Relaxed structures from a DFT study of one Bi atom on free-standing monolayer InSe with one Se vacancy in the upper face

They can include metastable forms and reference structures, such as a clean host or a free molecule. Learned potentials proposed many of the starting structures, and made any amorphous part.

A slab (BiIn32Se31, net moment 1 μB), relaxed in r2SCAN+rVV10:
64
Lattice="16.0297 0 0 -8.0149 13.8821 0 0 0 19" pbc="T T F"
Se 3.988 0.002 6.544
Se 8.015 0.004 6.533
Se -1.989 3.476 6.505
Se 1.988 3.476 6.503
Se 6.008 3.454 6.507
Se 10.023 3.453 6.511
Se -4.001 6.938 6.496
Se 3.996 6.941 6.491
Se 8.015 6.917 6.492
Se -0.003 6.963 6.509
Se -2.013 10.424 6.514
Se 2.005 10.423 6.516
Se 6.029 10.41 6.537
Se 9.993 10.41 6.541
Se 8.021 13.827 6.527
Se 4.022 13.878 6.54
In 10.028 1.149 7.804
In 1.969 1.165 7.791
In 6.001 1.152 7.803
In 14.063 1.157 7.773
In 4.004 4.627 7.763
In 8.014 4.612 7.779
In 12.026 4.625 7.769
In 0.001 4.652 7.785
In -2.013 8.109 7.786
In 2.008 8.107 7.786
In 6.012 8.078 7.767
In 10.014 8.079 7.772
In -4.025 11.558 7.799
In -0.004 11.567 7.795
In 4.019 11.554 7.8
In 8.01 11.541 7.904
In 4.018 4.644 10.546
In 6.008 8.05 10.548
In 1.873 1.236 10.58
In 5.987 1.155 10.591
In 10.044 1.152 10.593
In 14.15 1.214 10.562
In 8.016 4.599 10.567
In 12.016 4.638 10.553
In 0.001 4.692 10.573
In -2.021 8.125 10.575
In 2.014 8.121 10.575
In 10.014 8.055 10.553
In -4.044 11.561 10.58
In -0.006 11.573 10.58
In 4.032 11.554 10.582
In 7.994 11.599 10.709
Se 3.917 0.017 11.825
Se 12.116 0.012 11.827
Se -2.002 3.524 11.842
Se 2.011 3.55 11.847
Se -4.004 6.933 11.849
Se 4 6.934 11.848
Se 8.012 6.906 11.839
Se 8.015 0.005 11.863
Se 5.998 3.469 11.85
Se 10.033 3.466 11.852
Se -0.005 6.995 11.853
Se 5.969 10.315 11.862
Se 10.041 10.331 11.857
Se -2.019 10.438 11.857
Se 2.005 10.435 11.856
Bi 8.029 13.842 12.509

A slab (BiIn32Se31, net moment 1 μB), relaxed in r2SCAN+rVV10:
64
Lattice="16.0297 0 0 -8.0149 13.8821 0 0 0 19" pbc="T T F"
Se 5.963 3.444 6.517
Se 9.972 3.449 6.502
Se 1.953 3.452 6.525
Se 13.993 3.45 6.518
Se -0.027 6.934 6.518
Se 3.971 6.919 6.521
Se 7.971 6.913 6.502
Se 11.998 6.929 6.492
Se -2.024 10.394 6.518
Se 1.985 10.402 6.518
Se 9.983 10.395 6.519
Se -4.05 13.85 6.525
Se 7.936 13.837 6.528
Se -0.039 13.864 6.521
Se 12.005 0 6.554
Se 6.001 10.398 6.555
In 1.93 1.116 7.749
In 5.968 1.132 7.793
In 9.98 1.144 7.795
In -0.049 4.623 7.796
In 3.963 4.604 7.793
In 7.972 4.604 7.784
In 11.979 4.614 7.764
In -2.037 8.08 7.792
In 1.975 8.09 7.797
In 5.979 8.072 7.795
In 9.984 8.069 7.764
In -4.037 11.53 7.796
In -0.022 11.55 7.797
In 3.985 11.557 7.803
In 13.998 1.162 7.862
In 8.004 11.543 7.863
In 1.898 1.098 10.538
In 11.957 4.636 10.546
In 9.992 8.039 10.546
In 5.965 1.133 10.58
In 9.977 1.152 10.58
In -0.052 4.641 10.581
In 3.963 4.601 10.58
In 7.963 4.599 10.572
In -2.036 8.081 10.582
In 1.984 8.101 10.584
In 5.985 8.066 10.58
In -4.023 11.519 10.581
In -0.009 11.552 10.584
In 4.005 11.568 10.583
In 14.089 1.212 10.66
In 8.092 11.597 10.661
Se 11.999 0.007 11.841
Se 1.94 3.421 11.833
Se 9.974 3.463 11.849
Se 7.985 6.907 11.849
Se 6.004 10.389 11.841
Se -4.084 13.854 11.833
Se 5.959 3.442 11.859
Se 13.948 3.561 11.864
Se -0.018 6.948 11.86
Se 3.97 6.914 11.863
Se 11.989 6.923 11.851
Se 10.056 10.301 11.864
Se -2.008 10.395 11.86
Se 2.001 10.411 11.865
Se -0.043 13.866 11.863
Bi 7.923 13.83 12.509

A slab (BiIn32Se31, net moment 1 μB), relaxed in r2SCAN+rVV10:
64
Lattice="16.0297 0 0 -8.0149 13.8821 0 0 0 19" pbc="T T F"
Bi 7.407 13.594 5.62
Se 11.987 0.044 7.909
Se -2.01 3.531 7.917
Se -5.996 10.434 7.917
Se 5.997 10.417 7.908
Se 3.96 0.029 8.013
Se 7.981 0.043 7.985
Se 1.971 3.474 8.013
Se 5.977 3.49 7.983
Se 9.997 3.506 7.973
Se 3.994 6.949 7.985
Se -4.002 6.983 7.957
Se 0.002 6.972 7.968
Se 8.001 6.964 7.973
Se -2.01 10.456 7.968
Se 2.011 10.455 7.955
Se 7.915 13.865 8.219
In 9.998 1.185 9.244
In 12.017 4.67 9.223
In -1.996 8.142 9.242
In 1.997 8.143 9.242
In 5.991 8.124 9.243
In 10.019 8.13 9.222
In 0.002 11.599 9.242
In 4.025 11.617 9.212
In 5.98 1.184 9.28
In 3.982 4.645 9.279
In 7.985 4.649 9.25
In -0.033 4.666 9.274
In -4.024 11.579 9.274
In 2.06 1.229 9.411
In 13.81 1.314 9.358
In 8.009 11.363 9.355
In 10.084 1.194 12.039
In 7.969 4.64 12.036
In 12.021 4.662 12.012
In -1.981 8.15 12.031
In 10.014 8.138 12.012
In 2.034 8.17 12.025
In 6.043 8.195 12.038
In 0.044 11.617 12.025
In 4.112 11.668 12.001
In 1.395 0.843 12.14
In 5.902 1.169 12.07
In 14.343 1.27 12.143
In 3.93 4.584 12.07
In -0.014 4.684 12.07
In -3.998 11.587 12.07
In 8.239 11.845 12.141
Se 3.813 0.037 13.254
Se 8.014 0.056 13.273
Se 12.184 0.096 13.264
Se 1.905 3.341 13.254
Se 5.972 3.487 13.334
Se 10.009 3.515 13.288
Se -4 6.984 13.273
Se 0.036 7.018 13.309
Se 4.022 6.97 13.273
Se 8.015 6.969 13.288
Se -1.952 10.462 13.309
Se 2.096 10.503 13.271
Se 6.143 10.563 13.263
Se -2.029 3.6 13.38
Se -5.946 10.384 13.379

A slab (BiIn32Se31, net moment 1 μB), relaxed in r2SCAN+rVV10:
64
Lattice="16.0297 0 0 -8.0149 13.8821 0 0 0 19" pbc="T T F"
Bi -7.596 13.617 5.602
Se 4.031 0.015 7.923
Se 1.997 3.509 7.931
Se 5.978 10.404 7.934
Se 10.016 10.388 7.927
Se 8.034 0.013 8.001
Se 12.055 -0.001 8.03
Se -1.985 3.445 8.029
Se 6.019 3.477 7.989
Se 10.038 3.46 8.002
Se -0.018 6.943 7.985
Se 8.013 6.934 7.989
Se 12.02 6.919 8.004
Se 3.988 6.955 7.976
Se -2.027 10.425 7.97
Se 1.994 10.427 7.986
Se -7.942 13.844 8.229
In 4 4.641 9.239
In 5.997 8.101 9.241
In -4.04 11.589 9.228
In 6.017 1.156 9.258
In 10.035 1.153 9.297
In 0.018 4.638 9.292
In 8.03 4.62 9.268
In 12.034 4.616 9.297
In -2.013 8.115 9.259
In 1.98 8.112 9.259
In 10.022 8.095 9.26
In -0.019 11.569 9.258
In 4.008 11.55 9.294
In 13.95 1.202 9.432
In 2.197 1.284 9.361
In 8.003 11.346 9.365
In 3.994 4.629 12.029
In -2.05 8.141 12.042
In 1.964 8.119 12.047
In 6.002 8.109 12.031
In -4.127 11.638 12.016
In -0.062 11.587 12.042
In 10.111 1.139 12.088
In 5.93 1.165 12.053
In 8.045 4.611 12.053
In 12.084 4.554 12.088
In -0.001 4.653 12.088
In 9.97 8.165 12.055
In 3.982 11.555 12.09
In 14.603 0.82 12.161
In 1.662 1.236 12.156
In 7.772 11.826 12.159
Se 7.998 0.027 13.289
Se 12.195 0.005 13.279
Se 3.828 0.069 13.274
Se 14.109 3.314 13.277
Se 6.006 3.485 13.306
Se 8 6.94 13.307
Se 11.991 6.941 13.289
Se -0.053 6.988 13.327
Se 3.985 6.953 13.287
Se 1.934 10.431 13.326
Se -2.112 10.474 13.289
Se 9.869 10.535 13.276
Se 10.041 3.457 13.351
Se 2.014 3.567 13.395
Se 5.93 10.355 13.398

A slab (BiIn32Se31, net moment 1 μB), relaxed in r2SCAN+rVV10:
64
Lattice="16.0297 0 0 -8.0149 13.8821 0 0 0 19" pbc="T T F"
Bi 5.876 12.651 5.384
Se 0 0.001 8
Se 4.016 0.003 8.239
Se 12.007 0.001 8.215
Se -2.003 3.474 8.226
Se 2.009 3.478 8.24
Se 0 6.949 8.222
Se -6.009 10.413 8.226
Se -1.998 10.409 8.222
Se 1.991 10.405 8.215
Se 6.003 10.4 8.215
Se 8.013 0.011 8.278
Se 6.017 3.475 8.271
Se 10.012 3.473 8.265
Se 4.015 6.936 8.278
Se 8.013 6.936 8.265
Se 12.015 6.938 8.273
In 1.932 1.117 9.426
In 14.088 1.116 9.43
In 8.01 11.644 9.429
In 5.999 1.161 9.542
In 10.03 1.161 9.542
In -0.001 4.639 9.498
In 4.003 4.617 9.542
In 12.03 4.612 9.529
In -1.995 8.104 9.513
In 1.995 8.103 9.514
In 6.019 8.108 9.542
In 10.008 8.114 9.529
In -3.999 11.564 9.497
In -0.001 11.56 9.513
In 3.993 11.562 9.483
In 8.019 4.631 9.552
In 1.745 1.009 12.244
In 14.339 0.956 12.243
In 7.996 11.941 12.242
In 5.965 1.163 12.327
In 10.069 1.164 12.327
In 0.001 4.622 12.28
In 3.988 4.587 12.328
In 8.022 4.633 12.343
In 12.053 4.575 12.316
In -1.998 8.103 12.3
In 1.996 8.1 12.302
In 6.042 8.14 12.327
In 9.987 8.153 12.316
In -4.013 11.574 12.279
In -0.003 11.563 12.302
In 4.008 11.57 12.267
Se 3.872 0.015 13.525
Se 12.167 0.01 13.503
Se 1.948 3.348 13.525
Se 14.092 3.319 13.499
Se 12.017 6.939 13.549
Se 6.091 10.534 13.504
Se 9.919 10.547 13.498
Se 8.015 0.002 13.567
Se 6.007 3.469 13.614
Se 10.036 3.47 13.616
Se -0.003 6.925 13.58
Se 4.008 6.943 13.567
Se 8.022 6.958 13.615
Se -2.02 10.419 13.58
Se 2.016 10.42 13.574

A slab (BiIn32Se31, net moment 1 μB), relaxed in r2SCAN+rVV10:
64
Lattice="16.0297 0 0 -8.0149 13.8821 0 0 0 19" pbc="T T F"
Se -2.065 3.711 6.51
Se 2.058 3.711 6.51
Se -0.004 0.23 6.582
Se -3.922 13.845 6.642
Se 3.914 13.845 6.643
Se 8.011 0.017 6.726
Se 6.026 3.53 6.767
Se 9.997 3.53 6.767
Se -4.094 7.1 6.83
Se -0.004 7.066 6.773
Se 4.087 7.1 6.83
Se -2.044 10.464 6.839
Se 2.036 10.464 6.839
Se 8.011 7.061 6.936
Se 6.132 10.576 7.095
Se 9.89 10.577 7.094
In 2.12 1.369 7.698
In 13.903 1.369 7.699
In -0.004 4.675 7.876
In 6.013 1.181 7.99
In 10.01 1.182 7.99
In 4.008 4.728 7.987
In 12.014 4.728 7.987
In 8.011 4.68 8.079
In -2.026 8.148 8.092
In 2.019 8.148 8.091
In -0.004 11.616 8.058
In -4.002 11.661 8.159
In 3.994 11.661 8.158
In 6.035 8.2 8.262
In 9.987 8.2 8.261
In 8.011 12.049 8.281
In 2.268 1.174 10.455
In 13.754 1.173 10.455
In -0.004 4.531 10.671
In 6.044 1.12 10.782
In 9.979 1.121 10.782
In 3.953 4.555 10.776
In 12.069 4.555 10.777
In -0.004 11.542 10.843
In 8.011 4.605 10.858
In -2 8.05 10.874
In 1.992 8.05 10.874
Bi 8.011 13.363 10.95
In 5.906 7.954 11.034
In 10.116 7.954 11.032
In -4.013 11.526 10.955
In 4.006 11.526 10.955
In 8.011 10.563 11.247
Se 1.946 3.313 11.965
Se 14.076 3.313 11.966
Se 4.016 0.039 12.076
Se 12.006 0.038 12.076
Se 5.978 3.431 12.059
Se 10.044 3.431 12.059
Se -0.004 6.801 12.054
Se -0.004 13.864 12.109
Se -3.892 6.763 12.204
Se 3.884 6.763 12.204
Se 8.011 6.858 12.242
Se -1.961 10.366 12.156
Se 1.954 10.366 12.156
Se -5.719 10.17 12.49
Se 5.712 10.171 12.49

A slab (BiIn32Se31, net moment 1 μB), relaxed in r2SCAN+rVV10:
64
Lattice="16.0297 0 0 -8.0149 13.8821 0 0 0 19" pbc="T T F"
Se -0.06 0.135 5.944
Se -2.06 3.637 5.882
Se 3.895 13.865 5.938
Se 2.019 3.593 5.982
Se 7.96 0.002 6.087
Se 6.003 3.491 6.127
Se 9.984 3.506 6.088
Se -0.028 7.015 6.101
Se 4.029 7.012 6.113
Se 1.971 10.426 6.091
Se -3.996 13.82 6.129
Se 8.036 6.999 6.178
Se 11.939 7.049 6.206
Se -2.083 10.446 6.208
Se 6.044 10.498 6.284
Se 9.917 10.502 6.373
In 13.874 1.312 7.126
In 1.988 1.249 7.164
In 9.988 1.164 7.313
In -0.046 4.654 7.267
In 12.011 4.663 7.335
In 5.988 1.168 7.39
In 3.998 4.684 7.363
In 8.007 4.66 7.402
In -2.023 8.121 7.447
In 1.996 8.129 7.386
In -0.018 11.585 7.393
In 3.932 11.642 7.379
In 6.02 8.118 7.453
In 7.951 11.86 7.484
In 9.962 8.147 7.588
In -4.039 11.59 7.581
In 13.954 1.016 9.879
In 2.119 1.101 9.973
In 9.99 1.138 10.104
In -0.008 4.544 10.057
In 12.089 4.513 10.12
In 6.021 1.132 10.176
In 4.004 4.607 10.154
In 8.026 4.626 10.19
In -1.986 8.05 10.228
In 2.013 8.068 10.172
In 6.046 8.064 10.224
In 0.029 11.537 10.178
In 3.974 11.579 10.165
Bi 8.01 12.854 10.226
In 10.045 8.072 10.379
In -4.031 11.497 10.379
Se 14.1 3.254 11.314
Se 1.974 3.353 11.341
Se 6.098 10.477 11.272
Se 12.007 0.028 11.381
Se 10.04 3.433 11.403
Se 6.005 3.454 11.434
Se 0.034 6.824 11.408
Se 0.009 13.864 11.44
Se 3.993 0.029 11.482
Se 12.098 6.771 11.466
Se 4.002 6.905 11.466
Se -1.907 10.366 11.504
Se 2.024 10.374 11.466
Se 7.994 6.888 11.56
Se -5.665 10.151 11.905
In 8.188 11.519 13.118

A slab (BiIn32Se31, net moment 1 μB), relaxed in r2SCAN+rVV10:
64
Lattice="16.0297 0 0 -8.0149 13.8821 0 0 0 19" pbc="T T F"
Se -2.052 3.563 6.598
Se 2.006 3.562 6.6
Se -0.022 0.07 6.724
Se -3.973 13.819 6.669
Se 3.926 13.819 6.665
Se -0.024 13.866 6.701
Se 6.002 3.472 6.752
Se 9.982 3.473 6.75
Se -0.023 6.961 6.764
Se 4.023 6.979 6.783
Se 11.961 6.979 6.783
Se -2.047 10.39 6.772
Se 1.999 10.39 6.769
Se 7.992 6.981 6.888
Se 6.031 10.428 6.875
Se 9.952 10.428 6.875
In 2.073 1.241 7.836
In 13.91 1.242 7.832
In -0.023 4.606 7.942
In 5.995 1.135 7.986
In 9.988 1.135 7.983
In 3.983 4.639 7.993
In 12.001 4.639 7.992
In -0.023 11.561 7.996
In 7.992 4.621 8.062
In -2.038 8.085 8.057
In 1.992 8.085 8.056
In -4.033 11.565 8.065
In 3.984 11.565 8.062
In 5.978 8.123 8.162
In 10.005 8.123 8.161
In 7.991 11.701 8.182
In 2.217 1.197 10.621
In 13.764 1.199 10.617
In -0.023 4.529 10.737
In 6.025 1.121 10.776
In 9.959 1.122 10.773
In 3.956 4.551 10.782
In 7.992 4.607 10.844
In 12.028 4.55 10.781
In -2.017 8.033 10.843
In 1.972 8.034 10.843
In -0.023 11.525 10.774
In 5.86 7.97 10.949
In 10.124 7.967 10.948
In -3.97 11.515 10.855
In 3.924 11.514 10.853
In 7.989 13.462 11.027
Bi 7.991 10.683 11.103
Se 1.958 3.365 12.048
Se 14.026 3.365 12.047
Se 5.974 3.421 12.067
Se 10.01 3.421 12.066
Se -0.023 6.818 12.062
Se -1.952 10.357 12.099
Se 1.906 10.357 12.098
Se -0.022 13.836 12.072
Se -3.986 13.865 12.087
Se 3.94 13.865 12.084
Se 3.872 6.766 12.175
Se 12.112 6.764 12.175
Se 7.992 6.902 12.152
Se -5.579 10.151 12.401
Se 5.532 10.153 12.402

A slab (BiIn32Se31, net moment 1 μB), relaxed in r2SCAN+rVV10:
64
Lattice="16.0297 0 0 -8.0149 13.8821 0 0 0 19" pbc="T T F"
Se 6.172 9.03 5.992
Bi 5.913 11.553 6.428
Se 0.036 0.172 7.372
Se -0.018 6.984 7.52
Se 2.035 10.444 7.539
Se 3.99 0.007 7.584
Se 8.026 0.024 7.642
Se 11.982 0.161 7.623
Se 6.012 3.42 7.597
Se 10.036 3.435 7.603
Se 1.984 3.472 7.556
Se -2.005 3.565 7.572
Se 8.167 6.706 7.58
Se 3.89 6.777 7.577
Se -3.992 6.963 7.57
Se -2.014 10.436 7.568
Se 9.934 10.437 7.554
In 6.05 8.057 8.407
In 7.884 11.726 8.701
In 1.979 1.179 8.837
In 14.1 1.241 8.796
In 0.02 4.694 8.829
In -1.996 8.12 8.841
In 1.985 8.118 8.8
In 10.017 8.109 8.813
In -4.057 11.562 8.822
In 0.017 11.561 8.845
In 4.085 11.625 8.772
In 5.983 1.132 8.898
In 3.99 4.523 8.888
In 8.028 4.49 8.928
In 12.003 4.659 8.866
In 9.985 1.202 8.967
In 6.056 8.262 11.264
In 8.008 11.958 11.53
In 1.7 1.026 11.629
In 14.338 1.055 11.598
In 0.009 4.671 11.617
In -1.998 8.124 11.631
In 1.979 8.146 11.572
In 10.012 8.17 11.585
In -4.029 11.591 11.604
In 0.001 11.588 11.632
In 4.018 11.618 11.561
In 5.941 1.165 11.691
In 10.057 1.194 11.741
In 3.988 4.548 11.655
In 7.995 4.58 11.694
In 12.027 4.619 11.658
Se 4.108 7.021 12.642
Se 7.923 7.023 12.707
Se 6.101 10.503 12.712
Se 12.194 0.035 12.847
Se 9.902 10.543 12.802
Se 3.842 0.017 12.879
Se 7.999 0.007 12.936
Se -1.949 3.406 12.857
Se 1.929 3.384 12.893
Se -4.026 6.98 12.89
Se 0.019 6.976 12.913
Se -2.024 10.446 12.9
Se 2.042 10.451 12.874
Se 5.983 3.461 13.002
Se 10.036 3.511 13.008

A slab (BiIn32Se31, net moment 1 μB), relaxed in r2SCAN+rVV10:
64
Lattice="16.0297 0 0 -8.0149 13.8821 0 0 0 19" pbc="T T F"
Bi 7.464 12.599 5.949
Se 0.085 1.197 6.66
Se -4.021 13.845 7.52
Se 4.115 13.835 7.518
Se 6.013 3.456 7.628
Se 10.036 3.455 7.61
Se 2.075 3.636 7.618
Se -2.084 3.682 7.595
Se 4.006 6.888 7.643
Se 0.002 7.028 7.569
Se 11.99 6.962 7.633
Se 10.035 10.285 7.639
Se -2.001 10.409 7.551
Se 1.998 10.398 7.553
Se 0.029 13.871 7.606
Se 8.015 6.847 7.676
Se 5.923 10.128 7.68
In 1.908 1.182 8.612
In 14.217 1.241 8.576
In 7.949 11.655 8.601
In 5.99 1.121 8.841
In 10.112 1.12 8.823
In 0 4.731 8.837
In -4.01 11.537 8.824
In 0.002 11.538 8.844
In 4.013 11.519 8.822
In 8.032 4.537 8.938
In 11.961 4.686 8.942
In -2.018 8.122 8.871
In 2.021 8.109 8.881
In 4.061 4.635 8.972
In 5.998 7.898 9.008
In 9.995 8.033 8.96
In 14.441 0.973 11.431
In 1.617 0.955 11.46
In 8.007 11.794 11.459
In 5.949 1.129 11.629
In 10.12 1.13 11.614
In 0.004 4.659 11.607
In -4.015 11.544 11.596
In 0.006 11.535 11.631
In 4.023 11.533 11.592
In 4.012 4.564 11.738
In 8.028 4.553 11.734
In 12.024 4.584 11.708
In -2.009 8.1 11.666
In 2.016 8.091 11.677
In 9.986 8.059 11.734
In 6.036 8.018 11.772
Se 12.282 0.013 12.726
Se 3.79 0.017 12.75
Se 1.924 3.288 12.78
Se 14.102 3.298 12.763
Se 6.107 10.472 12.814
Se 9.919 10.499 12.814
Se 0.023 13.875 12.848
Se -0.002 6.94 12.945
Se -2.022 10.429 12.929
Se 2.03 10.425 12.931
Se 6.008 3.389 12.999
Se 10.052 3.389 12.987
Se -3.987 6.925 12.978
Se 3.973 6.901 13.014
Se 8.032 6.861 13.051

A slab (BiIn32Se31, net moment 1 μB), relaxed in r2SCAN+rVV10:
64
Lattice="16.0297 0 0 -8.0149 13.8821 0 0 0 19" pbc="T T F"
Se -2.055 3.673 6.259
Se 2.051 3.671 6.26
Se -0.002 0.205 6.351
Se -3.936 13.829 6.404
Se 3.931 13.828 6.403
Se 8.013 0.005 6.461
Se 6.025 3.502 6.501
Se 10 3.502 6.5
Se -0.001 7.047 6.495
Se 8.013 7.023 6.628
Se 4.083 7.068 6.577
Se 11.942 7.068 6.575
Se -2.048 10.454 6.578
Se 2.043 10.453 6.579
Se 6.096 10.521 6.756
Se 9.929 10.521 6.757
In 2.119 1.348 7.495
In 13.906 1.348 7.492
In -0.002 4.662 7.617
In 6.013 1.159 7.734
In 10.013 1.159 7.734
In 4.005 4.69 7.726
In 12.021 4.69 7.725
In 8.013 4.657 7.803
In -2.015 8.134 7.823
In 2.011 8.134 7.825
In -0.002 11.605 7.792
In -4.011 11.637 7.904
In 4.006 11.637 7.903
In 8.012 11.93 7.889
In 6.047 8.166 7.967
In 9.979 8.166 7.967
In 2.194 1.145 10.254
In 13.833 1.145 10.251
In -0.002 4.544 10.415
In 6.036 1.111 10.526
In 9.991 1.111 10.526
In 3.96 4.549 10.511
In 12.065 4.549 10.51
Bi 8.014 13.172 10.522
In 8.013 4.602 10.585
In -2.003 8.055 10.602
In 1.999 8.055 10.604
In -0.002 11.54 10.572
In -4.05 11.532 10.707
In 4.046 11.531 10.706
In 5.994 8.028 10.751
In 10.032 8.029 10.75
Se 1.945 3.326 11.717
Se 14.081 3.325 11.715
Se 4.002 0.039 11.829
Se 12.025 0.039 11.826
Se 5.985 3.426 11.794
Se 10.042 3.426 11.793
Se -0.002 6.814 11.792
Se -0.001 13.858 11.845
Se 3.941 6.794 11.875
Se 12.085 6.794 11.874
Se -1.967 10.372 11.874
Se 1.964 10.373 11.874
Se 8.014 6.851 11.98
Se -5.679 10.138 12.283
Se 5.676 10.138 12.282
In 8.013 11.363 12.741

A slab (BiIn32Se31, net moment 1 μB), relaxed in r2SCAN+rVV10:
64
Lattice="16.0297 0 0 -8.0149 13.8821 0 0 0 19" pbc="T T F"
Se 15.574 0.258 5.815
In 13.58 1.413 6.729
Se -2.145 3.942 7.119
Se 3.527 13.768 7.12
Se 9.939 3.515 7.538
Se 7.871 0.021 7.636
Se 2.052 3.46 7.554
Se 4.008 6.939 7.613
Se -0.014 6.956 7.58
Se 11.932 7.054 7.636
Se -2.068 10.448 7.65
Se 1.983 10.415 7.58
Se 6.044 10.374 7.553
Se 5.966 3.462 7.672
Se 7.999 6.983 7.672
Se -6.034 10.49 7.683
Se -4.087 13.861 7.683
Bi 15.474 0.318 8.677
In -0.038 4.554 8.723
In 4.052 11.636 8.723
In 9.941 1.187 8.778
In 11.957 4.677 8.778
In 3.968 4.652 8.923
In 7.972 4.651 8.901
In -2.016 8.112 8.869
In 1.994 8.102 8.856
In 5.969 8.119 8.922
In -0.019 11.571 8.869
In 5.912 1.155 8.97
In 2.095 1.274 9.043
In 9.97 8.183 8.969
In 7.958 11.426 9.046
In -4.037 11.584 9.021
In 0.023 4.524 11.539
In 4.108 11.599 11.539
In 10.141 1.145 11.561
In 12.093 4.526 11.561
In -1.954 8.059 11.644
In 2.047 8.072 11.633
In 0.057 11.544 11.644
In 14.586 0.832 11.702
In 3.99 4.582 11.715
In 8.029 4.618 11.683
In 6.041 8.135 11.714
In 2.102 0.994 11.834
In 6.021 1.121 11.756
In 10.054 8.106 11.755
In -3.94 11.528 11.827
In 8.204 11.568 11.836
Se 12.206 0.025 12.767
Se 14.096 3.298 12.767
Se 0.048 6.837 12.843
Se 2.117 10.421 12.842
Se 10.077 3.436 12.867
Se -3.941 6.83 12.88
Se 0.128 13.879 12.881
Se 1.96 3.415 12.975
Se 6.03 3.464 12.978
Se 4.027 6.929 12.952
Se 8.029 6.927 12.977
Se -1.884 10.342 12.98
Se 6.037 10.476 12.975
Se -5.879 10.341 13.185
Se -3.881 13.802 13.185

A slab (BiIn32Se31, net moment 1 μB), relaxed in r2SCAN+rVV10:
64
Lattice="16.0297 0 0 -8.0149 13.8821 0 0 0 19" pbc="T T F"
Se 14.846 0.709 5.947
Bi -7.001 13.29 6.26
Se 1.98 3.385 7.602
Se -2.101 3.652 7.628
Se 0.031 6.944 7.577
Se -1.919 10.362 7.615
Se 2.016 10.382 7.577
Se 6.072 10.471 7.604
Se 3.809 13.873 7.621
Se 6.018 3.449 7.66
Se 9.974 3.495 7.659
Se 4.033 6.925 7.661
Se 8.036 6.943 7.662
Se -4.014 6.956 7.661
Se -5.889 10.306 7.677
Se -3.855 13.827 7.673
Se -0.015 13.879 7.66
In 14.089 1.123 8.428
In 1.901 0.937 8.694
In 8.151 11.768 8.692
In 0.005 4.638 8.846
In 4.001 11.558 8.845
In 3.976 4.572 8.891
In -1.963 8.059 8.905
In 2.007 8.096 8.887
In 6.042 8.15 8.893
In -3.887 11.498 8.922
In 0.053 11.551 8.904
In 6.07 1.17 8.992
In 9.946 1.198 8.961
In 7.989 4.64 8.955
In 11.944 4.672 8.966
In 10.035 8.039 8.995
In 14.432 0.925 11.35
In 1.725 0.967 11.536
In 8.04 11.891 11.534
In 0.022 4.628 11.613
In 4.018 11.548 11.613
In 10.044 1.185 11.727
In 3.993 4.563 11.677
In 12.007 4.592 11.73
In -1.975 8.074 11.7
In 2.007 8.096 11.676
In 6.058 8.137 11.679
In -3.962 11.54 11.69
In 0.034 11.554 11.699
In 5.993 1.155 11.766
In 8.013 4.625 11.752
In 10.01 8.11 11.768
Se 12.248 0.047 12.703
Se 14.095 3.254 12.704
Se 1.947 3.298 12.832
Se 6.13 10.543 12.834
Se 3.853 0.005 12.87
Se 4.028 6.926 12.911
Se 9.937 10.538 12.873
Se 5.99 3.472 13.024
Se -3.978 6.933 13.004
Se 0.027 6.898 12.97
Se 8.002 6.953 13.025
Se -1.97 10.391 12.988
Se 2.054 10.409 12.969
Se 0.021 13.86 13
Se 10.017 3.469 13.053

A slab (BiIn32Se31, net moment 1 μB), relaxed in r2SCAN+rVV10:
64
Lattice="16.0297 0 0 -8.0149 13.8821 0 0 0 19" pbc="T T F"
Se 0.024 7.091 6.278
Se 1.915 10.373 6.345
Se -3.852 13.846 6.269
Se 2.093 3.53 6.4
Se 10.022 3.479 6.419
Se -4.016 6.988 6.428
Se 6.013 10.446 6.427
Se -6.034 10.475 6.432
Se -0.004 13.88 6.42
Se 0.033 0.204 6.511
Se 6.059 3.494 6.476
Se 4.042 7.004 6.525
Se 8.038 6.97 6.473
Se -2.007 10.419 6.465
Se -1.95 3.549 6.644
Se 4.003 13.843 6.875
In 2.254 1.145 7.633
In 0.168 4.875 7.631
In 6.02 1.15 7.704
In 4.052 4.656 7.735
In 8.056 4.657 7.743
In 11.964 4.695 7.733
In -1.98 8.093 7.696
In 1.971 8.129 7.721
In 10.03 8.179 7.723
In 3.901 11.333 7.717
In -4.014 11.618 7.688
In 0.002 11.58 7.716
In 7.988 11.713 7.714
In 9.908 1.206 7.762
In 6.07 8.171 7.757
Bi -0.879 1.913 8.573
In 5.36 13.722 9.18
In 1.836 0.874 10.435
In 0.124 4.745 10.431
In 5.927 1.148 10.504
In 9.823 1.257 10.53
In 3.992 4.588 10.517
In 8.008 4.676 10.54
In 11.923 4.666 10.501
In -1.982 8.064 10.494
In 1.953 8.089 10.526
In 6.084 8.216 10.548
In 10.01 8.193 10.516
In -4.015 11.592 10.481
In 0.004 11.573 10.515
In 8.086 12.104 10.501
In 3.938 11.294 10.559
Se 14.081 3.29 11.201
Se 3.947 13.857 11.47
Se 1.948 3.307 11.671
Se 4.025 6.972 11.73
Se -2.016 10.396 11.735
Se -6.066 10.533 11.732
Se 6.011 3.467 11.787
Se -4.011 6.973 11.787
Se 8.038 6.989 11.818
Se 6.148 10.591 11.785
Se -4.063 13.873 11.81
Se -0.093 13.868 11.83
Se 9.991 3.513 11.881
Se -0.007 6.945 11.866
Se 1.913 10.348 11.903
In 14.624 0.867 12.731
